Relaxed structures from a DFT study of these cases:
- an O vacancy with added 2 F near the interface of amorphous SiO2 on amorphous InGaZnO4 (model 2)
- an O vacancy near the interface of amorphous SiO2 on amorphous InGaZnO4 (model 2)

They can include metastable forms and reference structures, such as a clean host or a free molecule. Learned potentials proposed many of the starting structures, and made any amorphous part.

A periodic cell (F2Ga20In20O149Si35Zn20), relaxed in HSE06:
246
Lattice="11 0 0 0 11 0 0 0 26.7144" pbc="T T T"
O 3.482 9.03 0.102
Zn 9.027 1.104 0.229
O 6.976 1.463 0.171
In 8.667 5.933 0.278
O 7.274 4.007 0.544
Zn 10.762 3.367 0.708
O 6.832 6.85 0.676
Zn 5.861 0.149 0.911
O 6.691 9.407 0.938
O 9.716 10.454 0.98
Ga 2.513 10.491 1.075
Zn 2.662 7.544 1.214
O 9.7 7.731 1.268
O 4 6.266 1.704
O 4.211 0.008 1.768
O 9.493 2.31 1.827
Zn 2.381 2.513 1.761
O 1.413 9.143 1.788
O 1.029 4.008 2.085
O 1.622 0.813 2.152
O 9.149 5.292 2.228
In 8.45 9.208 2.244
Zn 10.561 0.67 2.453
Zn 10.715 6.601 2.482
In 7.911 3.425 2.582
In 5.784 6.607 2.554
O 3.577 3.336 2.954
O 1.526 6.825 2.955
In 2.876 5.238 3.188
O 6.626 2.011 3.393
O 7.479 7.614 3.436
Ga 4.567 10.268 3.448
O 8.944 10.759 3.538
Ga 1.663 8.595 3.627
O 6.775 5.051 3.659
O 3.544 8.764 3.714
O 6.364 10.188 3.763
In 0.08 3.585 3.864
Ga 8.502 5.942 3.919
Zn 4.832 2.392 4.042
Zn 1.919 0.801 4.277
O 0.167 1.61 4.253
Ga 7.383 0.652 4.411
O 4.457 6.251 4.408
O 3.868 0.617 4.498
O 9.166 4.042 4.455
O 10.062 6.749 4.483
O 0.932 9.991 4.619
O 1.551 4.641 5.094
Zn 6.888 8.673 5.107
Zn 10.089 0.076 5.16
Ga 5.732 5.139 5.339
Ga 3.731 7.701 5.449
O 4.567 3.654 5.599
O 1.808 7.773 5.552
O 8.623 1.314 5.653
O 5.037 8.996 5.967
Ga 2.774 3.621 6.146
In 0.269 6.341 6.144
O 6.666 6.711 6.12
O 8.308 9.548 6.109
O 6.163 0.958 6.259
O 2.359 1.811 6.285
In 9.016 3.214 6.429
O 7.043 4.214 6.42
In 4.314 0.055 6.518
Ga 1.111 9.47 6.467
O 0.013 10.961 6.924
O 3.978 6.666 7.033
O 9.557 5.295 7.12
Zn 7.841 0.362 7.287
Zn 6.15 2.68 7.285
Ga 7.742 5.776 7.329
O 2.708 9.882 7.272
Ga 0.892 1.484 7.414
O 10.869 3.002 7.408
Zn 5.569 7.737 7.489
O 10.881 8.32 7.451
Ga 9.056 8.822 7.58
O 2.815 4.117 7.901
O 8.041 2.256 8.146
O 1.064 6.091 8.186
O 8.214 7.382 8.343
Ga 2.968 5.952 8.367
O 4.411 0.618 8.597
Zn 10.942 4.518 8.63
O 8.373 10.103 8.785
Zn 3.321 2.506 8.884
O 5.402 3.07 9.019
O 5.427 8.741 9.05
O 1.643 1.454 9.096
O 7.171 5.258 9.072
Ga 0.65 7.817 9.24
In 3.555 9.705 9.178
O 2.559 7.749 9.553
Ga 8.595 2.693 9.825
O 4.149 5.758 9.822
Ga 8.69 6.184 9.823
Ga 5.639 4.657 9.924
Zn 9.813 10.573 10.034
O 9.477 4.386 10.142
O 0.475 9.565 10.058
O 9.95 1.505 10.192
O 10.306 7.071 10.237
In 7.027 8.972 10.294
In 5.279 1.357 10.413
Ga 0.68 1.989 10.539
O 3.695 2.639 10.861
O 1.037 3.79 10.892
O 7.347 2.157 11.112
Ga 3.664 7.074 11.145
O 3.465 10.555 11.06
O 7.853 7.143 11.176
O 6.083 10.642 11.287
O 8.7 9.742 11.53
Ga 2.736 3.896 11.69
O 5.916 4.756 11.75
In 1.549 10.107 11.744
Zn 10.571 4.676 11.921
O 5.262 7.865 11.876
O 0.911 1.097 12.117
In 9.631 7.953 12.245
O 2.974 5.671 12.252
O 2.673 8.254 12.289
In 7.599 0.401 12.441
Zn 6.91 3.396 12.684
O 10.748 6.316 12.842
In 6.661 6.431 12.766
In 4.361 9.633 12.753
Zn 1.429 7.057 13.203
O 0.28 9.062 13.299
O 6.164 1.836 13.486
O 2.606 3.419 13.463
O 10.333 3.453 13.619
O 8.07 4.727 13.557
O 8.132 7.59 13.825
O 2.418 10.48 13.795
O 8.927 0.673 13.876
In 0.956 2.113 13.894
O 5.566 10.478 14.163
In 3.449 5.1 14.275
O 5.263 6.233 14.411
Si 1.112 9.857 14.479
Si 9.167 4.082 14.586
Si 5.593 0.983 14.748
O 0.142 0.067 14.992
O 2.162 6.516 15.106
Si 9.506 10.954 15.161
O 4.152 1.533 15.253
O 8.304 3.006 15.441
Si 8.142 8.094 15.359
O 8.987 9.454 15.37
O 4.012 8.252 15.603
O 1.639 2.453 15.74
Si 5.281 7.252 15.703
O 9.856 4.994 15.76
O 6.578 8.169 15.795
O 1.415 8.921 15.751
O 6.589 1.121 16.03
Si 3.163 2.425 16.142
O 3.875 3.997 16.142
Si 2.513 7.792 16.062
O 9.169 0.759 16.51
Si 7.968 1.83 16.487
O 8.795 7.18 16.496
O 5.069 6.24 16.948
Si 9.391 5.814 17.079
Si 4.632 4.762 17.418
O 2.56 7.585 17.646
O 3.177 2.014 17.691
O 5.908 3.926 17.85
O 8.272 5.021 17.933
O 7.92 2.389 17.996
O 10.553 6.211 18.131
O 0.788 0.803 18.388
Si 7.384 3.81 18.506
O 3.594 4.853 18.622
Si 2.029 1.808 18.801
Si 2.583 7.953 19.219
O 9.888 9.822 19.199
O 1.37 3.194 19.299
Si 10.878 0.086 19.534
O 3.016 9.474 19.529
Si 10.841 6.591 19.686
O 1.128 7.555 19.772
O 2.904 1.111 19.975
O 3.649 7.05 20.009
O 7.334 3.823 20.114
Si 3.749 5.455 20.126
O 9.955 1.187 20.297
O 9.671 7.484 20.386
O 0.077 5.191 20.48
Si 9.271 9.049 20.529
O 0.963 10.539 20.617
Si 2.56 10.648 20.558
Si 1.201 4.032 20.676
O 5.198 5.171 20.692
O 7.675 9.126 20.852
O 2.599 4.784 21.017
Si 6.459 4.434 21.325
O 7.752 0.618 21.742
Si 9.377 0.649 21.721
O 0.91 2.969 21.842
O 9.786 10.033 21.764
O 3.166 10.581 22.029
O 7.301 5.559 22.096
Si 7.22 10.105 22.099
O 5.628 9.963 22.188
O 5.909 3.279 22.298
O 9.979 1.54 22.906
Si 4.428 10.652 23.009
Si 0.342 2.369 23.227
O 8.632 7.573 23.217
Si 8.211 6.035 23.316
O 4.942 1.119 23.45
O 9.454 5.05 23.451
O 7.802 9.879 23.605
Si 5.347 2.659 23.66
O 1.331 1.338 24.026
O 3.984 3.378 24.211
O 0.184 3.532 24.282
O 0.931 5.869 24.323
Si 8.796 8.794 24.307
O 3.986 9.884 24.347
F 7.32 5.829 24.647
Si 10.566 5.012 24.651
O 3.125 7.361 24.733
O 6.498 2.905 24.789
O 10.224 9.313 24.785
F 9.819 6.664 25.282
Si 3.955 8.62 25.338
Si 2.035 6.339 25.377
O 5.494 8.152 25.486
Si 1.22 1.279 25.647
Si 3.486 3.536 25.74
O 8.042 8.372 25.696
O 2.821 4.989 25.944
O 10.047 4.597 26.179
O 1.589 10.81 26.2
O 10.81 1.743 26.264
O 2.385 2.389 26.257
Si 6.399 2.947 26.415
Si 6.693 8.225 26.525
O 1.294 7.128 26.585
O 4.783 3.184 26.691
In 10.944 8.966 26.692
